Relaxed structures from a DFT study of these cases:
- a single Ru adatom on Cu(111)
- a 2-atom Ru cluster on Cu(111)
- a 3-atom Ru cluster on Cu(111)
- a 4-atom Ru cluster on Cu(111)
- a 5-atom Ru cluster on Cu(111)
- a 6-atom Ru cluster on Cu(111)

They can include metastable forms and reference structures, such as a clean host or a free molecule. Learned potentials proposed many of the starting structures, and made any amorphous part.

A slab (Cu64Ru, net moment 3 μB), relaxed in r2SCAN+rVV10 with the first 32 atoms held:
65
Lattice="10.0709 0 0 5.0354 8.7217 0 0 0 24.7" pbc="T T F"
Cu 1.259 0.727 2
Cu 3.777 0.727 2
Cu 6.294 0.727 2
Cu 8.812 0.727 2
Cu 2.518 2.907 2
Cu 5.035 2.907 2
Cu 7.553 2.907 2
Cu 10.071 2.907 2
Cu 3.777 5.088 2
Cu 6.294 5.088 2
Cu 8.812 5.088 2
Cu 11.33 5.088 2
Cu 5.035 7.268 2
Cu 7.553 7.268 2
Cu 10.071 7.268 2
Cu 12.589 7.268 2
Cu 2.518 1.454 4.056
Cu 5.035 1.454 4.056
Cu 7.553 1.454 4.056
Cu 10.071 1.454 4.056
Cu 3.777 3.634 4.056
Cu 6.294 3.634 4.056
Cu 8.812 3.634 4.056
Cu 11.33 3.634 4.056
Cu 5.035 5.814 4.056
Cu 7.553 5.814 4.056
Cu 10.071 5.814 4.056
Cu 12.589 5.814 4.056
Cu 6.294 7.995 4.056
Cu 8.812 7.995 4.056
Cu 11.33 7.995 4.056
Cu 13.848 7.995 4.056
Cu 0 0 6.094
Cu 5.035 0.006 6.078
Cu 3.775 2.179 6.087
Cu 6.296 2.179 6.086
Cu 8.817 2.185 6.103
Cu 11.325 2.185 6.103
Cu 2.523 4.358 6.078
Cu 5.035 4.362 6.087
Cu 7.546 4.357 6.075
Cu 10.071 4.361 6.08
Cu 6.301 6.543 6.103
Cu 8.812 6.542 6.08
Cu 11.329 6.541 6.081
Cu 13.841 6.543 6.102
Cu 7.555 8.715 6.103
Cu 12.587 8.716 6.102
Cu 1.256 0.726 8.129
Cu 3.772 0.74 8.123
Cu 6.299 0.74 8.122
Cu 8.815 0.726 8.128
Cu 2.527 2.897 8.124
Cu 5.035 2.907 8.117
Cu 7.544 2.896 8.123
Cu 3.791 5.086 8.123
Cu 6.28 5.085 8.123
Cu 8.753 5.054 8.088
Cu 11.386 5.056 8.095
Cu 5.036 7.271 8.128
Cu 10.072 7.331 8.097
Cu 10.071 2.922 8.166
Cu 7.565 7.261 8.165
Cu 12.578 7.262 8.162
Ru 10.061 5.804 9.997

A slab (Cu64Ru, net moment 2.9 μB), relaxed in r2SCAN+rVV10 with the first 32 atoms held:
65
Lattice="10.0709 0 0 5.0354 8.7217 0 0 0 24.7" pbc="T T F"
Cu 1.259 0.727 2
Cu 3.777 0.727 2
Cu 6.294 0.727 2
Cu 8.812 0.727 2
Cu 2.518 2.907 2
Cu 5.035 2.907 2
Cu 7.553 2.907 2
Cu 10.071 2.907 2
Cu 3.777 5.088 2
Cu 6.294 5.088 2
Cu 8.812 5.088 2
Cu 11.33 5.088 2
Cu 5.035 7.268 2
Cu 7.553 7.268 2
Cu 10.071 7.268 2
Cu 12.589 7.268 2
Cu 2.518 1.454 4.056
Cu 5.035 1.454 4.056
Cu 7.553 1.454 4.056
Cu 10.071 1.454 4.056
Cu 3.777 3.634 4.056
Cu 6.294 3.634 4.056
Cu 8.812 3.634 4.056
Cu 11.33 3.634 4.056
Cu 5.035 5.814 4.056
Cu 7.553 5.814 4.056
Cu 10.071 5.814 4.056
Cu 12.589 5.814 4.056
Cu 6.294 7.995 4.056
Cu 8.812 7.995 4.056
Cu 11.33 7.995 4.056
Cu 13.848 7.995 4.056
Cu 0.017 0.01 6.112
Cu 7.564 0.008 6.092
Cu 3.776 2.18 6.074
Cu 6.276 2.184 6.115
Cu 8.81 2.184 6.099
Cu 11.324 2.174 6.081
Cu 5.029 4.343 6.116
Cu 7.548 4.358 6.095
Cu 10.074 4.359 6.099
Cu 12.588 4.384 6.058
Cu 3.789 6.547 6.092
Cu 6.296 6.538 6.099
Cu 8.812 6.545 6.099
Cu 11.339 6.546 6.084
Cu 7.545 8.72 6.081
Cu 10.091 8.709 6.058
Cu 3.845 0.635 8.032
Cu 2.472 3.013 8.032
Cu 6.314 0.719 8.132
Cu 8.829 0.734 8.129
Cu 7.536 2.905 8.13
Cu 10.061 2.911 8.142
Cu 3.779 5.109 8.132
Cu 6.284 5.074 8.13
Cu 8.802 5.082 8.127
Cu 11.318 5.118 8.12
Cu 10.091 7.243 8.119
Cu 5.05 7.28 8.129
Cu 7.552 7.258 8.142
Cu 12.604 7.277 8.12
Cu 1.302 0.752 8.214
Cu 4.979 2.875 8.239
Ru 3.025 1.747 9.973

A slab (Cu64Ru, net moment 2.7 μB), relaxed in RPBE with the first 32 atoms held:
65
Lattice="10.3891 0 0 5.1946 8.9972 0 0 0 25.4805" pbc="T T F"
Cu 1.299 0.75 2.063
Cu 3.896 0.75 2.063
Cu 6.493 0.75 2.063
Cu 9.091 0.75 2.063
Cu 2.598 2.999 2.063
Cu 5.194 2.999 2.063
Cu 7.792 2.999 2.063
Cu 10.389 2.999 2.063
Cu 3.896 5.249 2.063
Cu 6.493 5.249 2.063
Cu 9.091 5.249 2.063
Cu 11.688 5.249 2.063
Cu 5.194 7.498 2.063
Cu 7.792 7.498 2.063
Cu 10.389 7.498 2.063
Cu 12.987 7.498 2.063
Cu 2.598 1.5 4.184
Cu 5.194 1.5 4.184
Cu 7.792 1.5 4.184
Cu 10.389 1.5 4.184
Cu 3.896 3.749 4.184
Cu 6.493 3.749 4.184
Cu 9.091 3.749 4.184
Cu 11.688 3.749 4.184
Cu 5.194 5.998 4.184
Cu 7.792 5.998 4.184
Cu 10.389 5.998 4.184
Cu 12.987 5.998 4.184
Cu 6.493 8.248 4.184
Cu 9.091 8.248 4.184
Cu 11.688 8.248 4.184
Cu 14.286 8.248 4.184
Cu 0 0 6.279
Cu 5.195 0.004 6.265
Cu 3.894 2.248 6.271
Cu 6.495 2.248 6.27
Cu 9.097 2.255 6.29
Cu 11.682 2.255 6.29
Cu 2.601 4.497 6.264
Cu 5.194 4.501 6.27
Cu 7.787 4.496 6.263
Cu 10.389 4.499 6.268
Cu 9.091 6.748 6.268
Cu 11.687 6.748 6.269
Cu 6.501 6.75 6.289
Cu 14.278 6.75 6.289
Cu 7.793 8.99 6.29
Cu 12.985 8.99 6.289
Cu 9.028 5.213 8.347
Cu 1.296 0.749 8.375
Cu 9.094 0.749 8.375
Cu 3.891 0.765 8.368
Cu 6.499 0.765 8.368
Cu 2.608 2.987 8.368
Cu 5.194 2.999 8.362
Cu 7.781 2.986 8.368
Cu 10.389 3.017 8.419
Cu 3.912 5.246 8.368
Cu 6.476 5.245 8.368
Cu 11.749 5.215 8.351
Cu 5.195 7.501 8.375
Cu 7.806 7.49 8.417
Cu 12.974 7.491 8.415
Cu 10.39 7.566 8.353
Ru 10.381 5.99 10.241

A slab (Cu64Ru, net moment 2.6 μB), relaxed in PBEsol with the first 32 atoms held:
65
Lattice="10.08 0 0 5.04 8.7295 0 0 0 24.7222" pbc="T T F"
Cu 1.26 0.728 2.002
Cu 3.78 0.728 2.002
Cu 6.3 0.728 2.002
Cu 8.82 0.728 2.002
Cu 2.52 2.91 2.002
Cu 5.04 2.91 2.002
Cu 7.56 2.91 2.002
Cu 10.08 2.91 2.002
Cu 3.78 5.093 2.002
Cu 6.3 5.093 2.002
Cu 8.82 5.093 2.002
Cu 11.34 5.093 2.002
Cu 5.04 7.275 2.002
Cu 7.56 7.275 2.002
Cu 10.08 7.275 2.002
Cu 12.6 7.275 2.002
Cu 2.52 1.455 4.06
Cu 5.04 1.455 4.06
Cu 7.56 1.455 4.06
Cu 10.08 1.455 4.06
Cu 3.78 3.637 4.06
Cu 6.3 3.637 4.06
Cu 8.82 3.637 4.06
Cu 11.34 3.637 4.06
Cu 5.04 5.819 4.06
Cu 7.56 5.819 4.06
Cu 10.08 5.819 4.06
Cu 12.6 5.819 4.06
Cu 6.3 8.002 4.06
Cu 8.82 8.002 4.06
Cu 11.34 8.002 4.06
Cu 13.861 8.002 4.06
Cu 0 0 6.098
Cu 5.04 0.007 6.08
Cu 3.777 2.181 6.091
Cu 6.302 2.181 6.091
Cu 8.826 2.188 6.11
Cu 11.334 2.188 6.11
Cu 2.527 4.361 6.08
Cu 5.04 4.367 6.091
Cu 7.552 4.36 6.078
Cu 10.08 4.365 6.086
Cu 6.308 6.55 6.11
Cu 8.82 6.547 6.086
Cu 11.34 6.547 6.087
Cu 13.853 6.55 6.109
Cu 7.561 8.722 6.11
Cu 12.599 8.722 6.109
Cu 1.257 0.726 8.133
Cu 3.775 0.742 8.128
Cu 6.305 0.742 8.128
Cu 8.823 0.727 8.133
Cu 2.53 2.898 8.128
Cu 5.04 2.91 8.12
Cu 7.549 2.898 8.128
Cu 3.796 5.089 8.128
Cu 6.284 5.089 8.128
Cu 8.753 5.054 8.098
Cu 11.405 5.056 8.103
Cu 5.041 7.278 8.133
Cu 10.081 7.348 8.104
Cu 10.08 2.932 8.181
Cu 7.578 7.264 8.18
Cu 12.584 7.265 8.178
Ru 10.072 5.813 9.931

A slab (Cu64Ru2, net moment 5 μB), relaxed in r2SCAN+rVV10 with the first 32 atoms held:
66
Lattice="10.0709 0 0 5.0354 8.7217 0 0 0 24.7" pbc="T T F"
Cu 1.259 0.727 2
Cu 3.777 0.727 2
Cu 6.294 0.727 2
Cu 8.812 0.727 2
Cu 2.518 2.907 2
Cu 5.035 2.907 2
Cu 7.553 2.907 2
Cu 10.071 2.907 2
Cu 3.777 5.088 2
Cu 6.294 5.088 2
Cu 8.812 5.088 2
Cu 11.33 5.088 2
Cu 5.035 7.268 2
Cu 7.553 7.268 2
Cu 10.071 7.268 2
Cu 12.589 7.268 2
Cu 2.518 1.454 4.056
Cu 5.035 1.454 4.056
Cu 7.553 1.454 4.056
Cu 10.071 1.454 4.056
Cu 3.777 3.634 4.056
Cu 6.294 3.634 4.056
Cu 8.812 3.634 4.056
Cu 11.33 3.634 4.056
Cu 5.035 5.814 4.056
Cu 7.553 5.814 4.056
Cu 10.071 5.814 4.056
Cu 12.589 5.814 4.056
Cu 6.294 7.995 4.056
Cu 8.812 7.995 4.056
Cu 11.33 7.995 4.056
Cu 13.848 7.995 4.056
Cu 2.546 4.341 6.041
Cu 10.051 4.35 6.042
Cu 2.514 0 6.101
Cu 7.557 0.015 6.077
Cu 3.772 2.165 6.105
Cu 6.289 2.172 6.093
Cu 8.815 2.192 6.109
Cu 11.319 2.197 6.126
Cu 5.027 4.358 6.099
Cu 7.531 4.357 6.069
Cu 3.775 6.535 6.092
Cu 6.297 6.542 6.104
Cu 8.827 6.554 6.103
Cu 11.325 6.554 6.067
Cu 10.074 8.693 6.133
Cu 15.104 8.721 6.101
Cu 11.365 5.01 7.932
Cu 1.261 0.727 8.135
Cu 3.788 0.698 8.141
Cu 6.288 0.727 8.135
Cu 8.823 0.754 8.127
Cu 5.029 2.897 8.129
Cu 7.532 2.905 8.135
Cu 6.267 5.083 8.126
Cu 8.736 5.077 8.055
Cu 5.039 7.273 8.148
Cu 7.566 7.265 8.144
Cu 12.609 7.342 8.084
Cu 2.532 2.886 8.168
Cu 10.053 2.93 8.232
Cu 3.778 5.087 8.172
Cu 10.112 7.184 8.331
Ru 10.146 5.017 10.056
Ru 12.262 5.926 10.057

A slab (Cu64Ru2, net moment 5 μB), relaxed in r2SCAN+rVV10 with the first 32 atoms held:
66
Lattice="10.0709 0 0 5.0354 8.7217 0 0 0 24.7" pbc="T T F"
Cu 1.259 0.727 2
Cu 3.777 0.727 2
Cu 6.294 0.727 2
Cu 8.812 0.727 2
Cu 2.518 2.907 2
Cu 5.035 2.907 2
Cu 7.553 2.907 2
Cu 10.071 2.907 2
Cu 3.777 5.088 2
Cu 6.294 5.088 2
Cu 8.812 5.088 2
Cu 11.33 5.088 2
Cu 5.035 7.268 2
Cu 7.553 7.268 2
Cu 10.071 7.268 2
Cu 12.589 7.268 2
Cu 2.518 1.454 4.056
Cu 5.035 1.454 4.056
Cu 7.553 1.454 4.056
Cu 10.071 1.454 4.056
Cu 3.777 3.634 4.056
Cu 6.294 3.634 4.056
Cu 8.812 3.634 4.056
Cu 11.33 3.634 4.056
Cu 5.035 5.814 4.056
Cu 7.553 5.814 4.056
Cu 10.071 5.814 4.056
Cu 12.589 5.814 4.056
Cu 6.294 7.995 4.056
Cu 8.812 7.995 4.056
Cu 11.33 7.995 4.056
Cu 13.848 7.995 4.056
Cu 6.297 2.213 6.045
Cu 12.607 8.713 6.042
Cu 1.261 2.18 6.101
Cu 3.781 2.185 6.091
Cu 8.804 2.164 6.125
Cu 5.042 4.355 6.101
Cu 7.567 4.367 6.103
Cu 10.072 4.359 6.101
Cu 12.585 4.364 6.104
Cu 3.791 6.524 6.067
Cu 6.303 6.541 6.092
Cu 11.31 6.549 6.102
Cu 8.834 6.561 6.133
Cu 7.536 8.718 6.074
Cu 10.064 8.714 6.069
Cu 15.094 8.719 6.108
Cu 6.349 0.798 7.943
Cu 12.637 7.21 8.049
Cu 1.227 0.724 8.127
Cu 3.697 0.709 8.075
Cu 2.51 2.91 8.148
Cu 10.069 2.911 8.135
Cu 3.793 5.066 8.127
Cu 6.304 5.088 8.128
Cu 8.829 5.113 8.14
Cu 11.325 5.104 8.147
Cu 5.047 7.251 8.133
Cu 7.553 7.264 8.135
Cu 8.8 0.701 8.229
Cu 5.035 2.905 8.177
Cu 7.565 2.934 8.161
Cu 10.115 7.345 8.329
Ru 5.08 1.089 10.056
Ru 11.95 8.418 10.06

A slab (Cu64Ru2, net moment 3.6 μB), relaxed in RPBE with the first 32 atoms held:
66
Lattice="10.3891 0 0 5.1946 8.9972 0 0 0 25.4805" pbc="T T F"
Cu 1.299 0.75 2.063
Cu 3.896 0.75 2.063
Cu 6.493 0.75 2.063
Cu 9.091 0.75 2.063
Cu 2.598 2.999 2.063
Cu 5.194 2.999 2.063
Cu 7.792 2.999 2.063
Cu 10.389 2.999 2.063
Cu 3.896 5.249 2.063
Cu 6.493 5.249 2.063
Cu 9.091 5.249 2.063
Cu 11.688 5.249 2.063
Cu 5.194 7.498 2.063
Cu 7.792 7.498 2.063
Cu 10.389 7.498 2.063
Cu 12.987 7.498 2.063
Cu 2.598 1.5 4.184
Cu 5.194 1.5 4.184
Cu 7.792 1.5 4.184
Cu 10.389 1.5 4.184
Cu 3.896 3.749 4.184
Cu 6.493 3.749 4.184
Cu 9.091 3.749 4.184
Cu 11.688 3.749 4.184
Cu 5.194 5.998 4.184
Cu 7.792 5.998 4.184
Cu 10.389 5.998 4.184
Cu 12.987 5.998 4.184
Cu 6.493 8.248 4.184
Cu 9.091 8.248 4.184
Cu 11.688 8.248 4.184
Cu 14.286 8.248 4.184
Cu 6.495 2.293 6.22
Cu 10.376 8.984 6.244
Cu 13.01 8.979 6.223
Cu 1.297 2.247 6.284
Cu 3.905 2.25 6.285
Cu 9.078 2.23 6.313
Cu 5.199 4.487 6.292
Cu 7.807 4.504 6.292
Cu 10.39 4.497 6.286
Cu 12.982 4.501 6.288
Cu 3.903 6.729 6.264
Cu 6.502 6.746 6.28
Cu 9.117 6.768 6.325
Cu 11.668 6.76 6.295
Cu 7.777 8.994 6.262
Cu 15.572 8.993 6.293
Cu 6.543 0.821 8.137
Cu 3.813 0.73 8.336
Cu 13.02 7.427 8.332
Cu 1.258 0.746 8.367
Cu 2.579 3 8.385
Cu 7.795 3.025 8.421
Cu 10.378 3 8.381
Cu 3.909 5.215 8.37
Cu 6.499 5.243 8.377
Cu 9.108 5.277 8.39
Cu 11.674 5.26 8.385
Cu 5.204 7.476 8.378
Cu 7.796 7.493 8.385
Cu 9.066 0.719 8.486
Cu 5.186 2.973 8.474
Cu 10.451 7.606 8.656
Ru 5.322 1.004 10.314
Ru 12.448 8.83 10.328

A slab (Cu64Ru2, net moment 2.9 μB), relaxed in PBEsol with the first 32 atoms held:
66
Lattice="10.08 0 0 5.04 8.7295 0 0 0 24.7222" pbc="T T F"
Cu 1.26 0.728 2.002
Cu 3.78 0.728 2.002
Cu 6.3 0.728 2.002
Cu 8.82 0.728 2.002
Cu 2.52 2.91 2.002
Cu 5.04 2.91 2.002
Cu 7.56 2.91 2.002
Cu 10.08 2.91 2.002
Cu 3.78 5.093 2.002
Cu 6.3 5.093 2.002
Cu 8.82 5.093 2.002
Cu 11.34 5.093 2.002
Cu 5.04 7.275 2.002
Cu 7.56 7.275 2.002
Cu 10.08 7.275 2.002
Cu 12.6 7.275 2.002
Cu 2.52 1.455 4.06
Cu 5.04 1.455 4.06
Cu 7.56 1.455 4.06
Cu 10.08 1.455 4.06
Cu 3.78 3.637 4.06
Cu 6.3 3.637 4.06
Cu 8.82 3.637 4.06
Cu 11.34 3.637 4.06
Cu 5.04 5.819 4.06
Cu 7.56 5.819 4.06
Cu 10.08 5.819 4.06
Cu 12.6 5.819 4.06
Cu 6.3 8.002 4.06
Cu 8.82 8.002 4.06
Cu 11.34 8.002 4.06
Cu 13.861 8.002 4.06
Cu 6.302 2.23 6.037
Cu 12.629 8.708 6.041
Cu 1.258 2.181 6.105
Cu 3.79 2.183 6.106
Cu 8.807 2.166 6.133
Cu 5.043 4.357 6.11
Cu 7.575 4.368 6.116
Cu 10.081 4.363 6.106
Cu 12.596 4.367 6.108
Cu 3.791 6.527 6.08
Cu 6.31 6.545 6.102
Cu 8.844 6.564 6.145
Cu 11.321 6.558 6.114
Cu 7.544 8.726 6.082
Cu 10.062 8.712 6.06
Cu 15.112 8.727 6.111
Cu 6.341 0.793 7.879
Cu 1.223 0.725 8.13
Cu 3.697 0.713 8.098
Cu 2.5 2.914 8.145
Cu 10.067 2.913 8.141
Cu 3.792 5.064 8.131
Cu 6.306 5.087 8.138
Cu 11.325 5.105 8.146
Cu 12.636 7.202 8.086
Cu 5.05 7.257 8.138
Cu 7.566 7.272 8.147
Cu 8.803 0.705 8.235
Cu 5.03 2.897 8.225
Cu 7.556 2.925 8.195
Cu 8.835 5.117 8.15
Cu 10.135 7.379 8.393
Ru 5.184 1.006 10.003
Ru 12.116 8.593 10.013

A slab (Cu64Ru3, net moment 7.4 μB), relaxed in r2SCAN+rVV10 with the first 32 atoms held:
67
Lattice="10.0709 0 0 5.0354 8.7217 0 0 0 24.7" pbc="T T F"
Cu 1.259 0.727 2
Cu 3.777 0.727 2
Cu 6.294 0.727 2
Cu 8.812 0.727 2
Cu 2.518 2.907 2
Cu 5.035 2.907 2
Cu 7.553 2.907 2
Cu 10.071 2.907 2
Cu 3.777 5.088 2
Cu 6.294 5.088 2
Cu 8.812 5.088 2
Cu 11.33 5.088 2
Cu 5.035 7.268 2
Cu 7.553 7.268 2
Cu 10.071 7.268 2
Cu 12.589 7.268 2
Cu 2.518 1.454 4.056
Cu 5.035 1.454 4.056
Cu 7.553 1.454 4.056
Cu 10.071 1.454 4.056
Cu 3.777 3.634 4.056
Cu 6.294 3.634 4.056
Cu 8.812 3.634 4.056
Cu 11.33 3.634 4.056
Cu 5.035 5.814 4.056
Cu 7.553 5.814 4.056
Cu 10.071 5.814 4.056
Cu 12.589 5.814 4.056
Cu 6.294 7.995 4.056
Cu 8.812 7.995 4.056
Cu 11.33 7.995 4.056
Cu 13.848 7.995 4.056
Cu 5.009 -0.001 6.126
Cu 3.785 2.155 6.097
Cu 6.302 2.18 6.107
Cu 8.83 2.201 6.097
Cu 11.328 2.197 6.056
Cu 10.085 4.338 6.126
Cu 5.032 4.355 6.107
Cu 7.55 4.367 6.107
Cu 12.602 4.392 6.061
Cu 6.269 6.547 6.097
Cu 8.832 6.514 6.061
Cu 11.33 6.542 6.105
Cu 3.789 6.565 6.126
Cu 7.568 8.716 6.056
Cu 12.556 8.718 6.061
Cu 15.094 8.712 6.056
Cu 1.26 0.727 7.966
Cu 8.71 0.721 8.021
Cu 2.565 2.999 8.021
Cu 7.61 7.183 8.021
Cu 6.245 0.725 8.136
Cu 8.84 5.046 8.136
Cu 3.8 5.133 8.136
Cu 11.34 5.092 8.148
Cu 10.069 7.259 8.148
Cu 12.582 7.275 8.148
Cu 5.035 2.907 8.151
Cu 7.556 2.907 8.151
Cu 6.295 5.09 8.151
Cu 3.723 0.725 8.309
Cu 10.1 2.862 8.308
Cu 5.062 7.317 8.308
Ru 9.928 0.742 10.118
Ru 1.972 1.937 10.117
Ru 6.985 8.231 10.117

A slab (Cu64Ru3, net moment 5.4 μB), relaxed in RPBE with the first 32 atoms held:
67
Lattice="10.3891 0 0 5.1946 8.9972 0 0 0 25.4805" pbc="T T F"
Cu 1.299 0.75 2.063
Cu 3.896 0.75 2.063
Cu 6.493 0.75 2.063
Cu 9.091 0.75 2.063
Cu 2.598 2.999 2.063
Cu 5.194 2.999 2.063
Cu 7.792 2.999 2.063
Cu 10.389 2.999 2.063
Cu 3.896 5.249 2.063
Cu 6.493 5.249 2.063
Cu 9.091 5.249 2.063
Cu 11.688 5.249 2.063
Cu 5.194 7.498 2.063
Cu 7.792 7.498 2.063
Cu 10.389 7.498 2.063
Cu 12.987 7.498 2.063
Cu 2.598 1.5 4.184
Cu 5.194 1.5 4.184
Cu 7.792 1.5 4.184
Cu 10.389 1.5 4.184
Cu 3.896 3.749 4.184
Cu 6.493 3.749 4.184
Cu 9.091 3.749 4.184
Cu 11.688 3.749 4.184
Cu 5.194 5.998 4.184
Cu 7.792 5.998 4.184
Cu 10.389 5.998 4.184
Cu 12.987 5.998 4.184
Cu 6.493 8.248 4.184
Cu 9.091 8.248 4.184
Cu 11.688 8.248 4.184
Cu 14.286 8.248 4.184
Cu 11.688 2.269 6.239
Cu 9.109 6.719 6.25
Cu 7.808 8.987 6.239
Cu 12.952 8.996 6.25
Cu 15.567 8.988 6.239
Cu 5.163 0.001 6.313
Cu 3.901 2.221 6.288
Cu 6.499 2.249 6.29
Cu 9.113 2.268 6.288
Cu 5.191 4.494 6.29
Cu 7.789 4.504 6.29
Cu 10.404 4.471 6.313
Cu 13.002 4.529 6.25
Cu 11.688 6.748 6.286
Cu 3.912 6.775 6.313
Cu 6.466 6.758 6.288
Cu 1.299 0.75 8.19
Cu 8.982 0.741 8.278
Cu 2.643 3.097 8.279
Cu 7.854 7.409 8.278
Cu 6.438 0.748 8.38
Cu 5.194 2.999 8.391
Cu 7.792 2.999 8.391
Cu 6.493 5.249 8.391
Cu 9.12 5.201 8.38
Cu 3.922 5.297 8.381
Cu 11.697 5.253 8.39
Cu 10.389 7.488 8.39
Cu 12.978 7.503 8.39
Cu 3.836 0.75 8.604
Cu 10.419 2.947 8.604
Cu 5.225 7.55 8.604
Ru 10.292 0.753 10.38
Ru 1.999 1.957 10.38
Ru 7.188 8.536 10.38

A slab (Cu64Ru3, net moment 4.8 μB), relaxed in PBEsol with the first 32 atoms held:
67
Lattice="10.08 0 0 5.04 8.7295 0 0 0 24.7222" pbc="T T F"
Cu 1.26 0.728 2.002
Cu 3.78 0.728 2.002
Cu 6.3 0.728 2.002
Cu 8.82 0.728 2.002
Cu 2.52 2.91 2.002
Cu 5.04 2.91 2.002
Cu 7.56 2.91 2.002
Cu 10.08 2.91 2.002
Cu 3.78 5.093 2.002
Cu 6.3 5.093 2.002
Cu 8.82 5.093 2.002
Cu 11.34 5.093 2.002
Cu 5.04 7.275 2.002
Cu 7.56 7.275 2.002
Cu 10.08 7.275 2.002
Cu 12.6 7.275 2.002
Cu 2.52 1.455 4.06
Cu 5.04 1.455 4.06
Cu 7.56 1.455 4.06
Cu 10.08 1.455 4.06
Cu 3.78 3.637 4.06
Cu 6.3 3.637 4.06
Cu 8.82 3.637 4.06
Cu 11.34 3.637 4.06
Cu 5.04 5.819 4.06
Cu 7.56 5.819 4.06
Cu 10.08 5.819 4.06
Cu 12.6 5.819 4.06
Cu 6.3 8.002 4.06
Cu 8.82 8.002 4.06
Cu 11.34 8.002 4.06
Cu 13.861 8.002 4.06
Cu 5.011 0 6.135
Cu 3.788 2.153 6.108
Cu 6.307 2.182 6.112
Cu 8.841 2.204 6.108
Cu 11.34 2.205 6.06
Cu 10.095 4.34 6.135
Cu 5.036 4.359 6.112
Cu 7.557 4.371 6.112
Cu 12.616 4.398 6.067
Cu 8.841 6.517 6.067
Cu 11.34 6.547 6.108
Cu 3.794 6.572 6.135
Cu 6.271 6.555 6.107
Cu 7.579 8.718 6.06
Cu 12.563 8.726 6.067
Cu 15.1 8.719 6.06
Cu 1.26 0.727 7.948
Cu 8.706 0.719 8.033
Cu 2.57 3.013 8.033
Cu 7.624 7.18 8.033
Cu 6.244 0.726 8.146
Cu 8.849 5.045 8.146
Cu 3.806 5.141 8.146
Cu 5.04 2.909 8.156
Cu 7.56 2.91 8.156
Cu 6.299 5.092 8.156
Cu 11.349 5.098 8.153
Cu 10.08 7.264 8.152
Cu 12.591 7.28 8.153
Cu 3.722 0.727 8.355
Cu 10.109 2.86 8.355
Cu 5.069 7.325 8.355
Ru 9.969 0.732 10.072
Ru 1.949 1.912 10.072
Ru 6.982 8.267 10.072

A slab (Cu64Ru4, net moment 6.4 μB), relaxed in r2SCAN+rVV10 with the first 32 atoms held:
68
Lattice="10.0709 0 0 5.0354 8.7217 0 0 0 24.7" pbc="T T F"
Cu 1.259 0.727 2
Cu 3.777 0.727 2
Cu 6.294 0.727 2
Cu 8.812 0.727 2
Cu 2.518 2.907 2
Cu 5.035 2.907 2
Cu 7.553 2.907 2
Cu 10.071 2.907 2
Cu 3.777 5.088 2
Cu 6.294 5.088 2
Cu 8.812 5.088 2
Cu 11.33 5.088 2
Cu 5.035 7.268 2
Cu 7.553 7.268 2
Cu 10.071 7.268 2
Cu 12.589 7.268 2
Cu 2.518 1.454 4.056
Cu 5.035 1.454 4.056
Cu 7.553 1.454 4.056
Cu 10.071 1.454 4.056
Cu 3.777 3.634 4.056
Cu 6.294 3.634 4.056
Cu 8.812 3.634 4.056
Cu 11.33 3.634 4.056
Cu 5.035 5.814 4.056
Cu 7.553 5.814 4.056
Cu 10.071 5.814 4.056
Cu 12.589 5.814 4.056
Cu 6.294 7.995 4.056
Cu 8.812 7.995 4.056
Cu 11.33 7.995 4.056
Cu 13.848 7.995 4.056
Cu 5.041 8.711 6.026
Cu 5.042 0.018 6.13
Cu 3.774 2.183 6.121
Cu 6.309 2.184 6.12
Cu 8.82 2.204 6.057
Cu 11.333 2.204 6.057
Cu 2.525 4.367 6.104
Cu 5.042 4.367 6.113
Cu 7.559 4.367 6.103
Cu 10.077 4.379 6.095
Cu 3.778 6.545 6.1
Cu 6.305 6.545 6.1
Cu 8.818 6.547 6.104
Cu 11.336 6.547 6.105
Cu 7.586 8.714 6.062
Cu 12.567 8.714 6.062
Cu 1.29 0.733 7.955
Cu 8.794 0.732 7.955
Cu 5.041 2.905 8.149
Cu 10.076 2.957 8.123
Cu 8.816 5.108 8.149
Cu 11.337 5.108 8.148
Cu 5.042 7.231 8.128
Cu 10.077 7.279 8.149
Cu 3.777 0.73 8.207
Cu 6.306 0.73 8.207
Cu 2.522 2.933 8.184
Cu 7.56 2.933 8.183
Cu 3.777 5.083 8.152
Cu 6.306 5.083 8.152
Cu 7.568 7.258 8.181
Cu 12.586 7.258 8.18
Ru 1.175 1.893 10.156
Ru 8.902 1.894 10.155
Ru 6.214 8.289 10.15
Ru 13.936 8.291 10.152
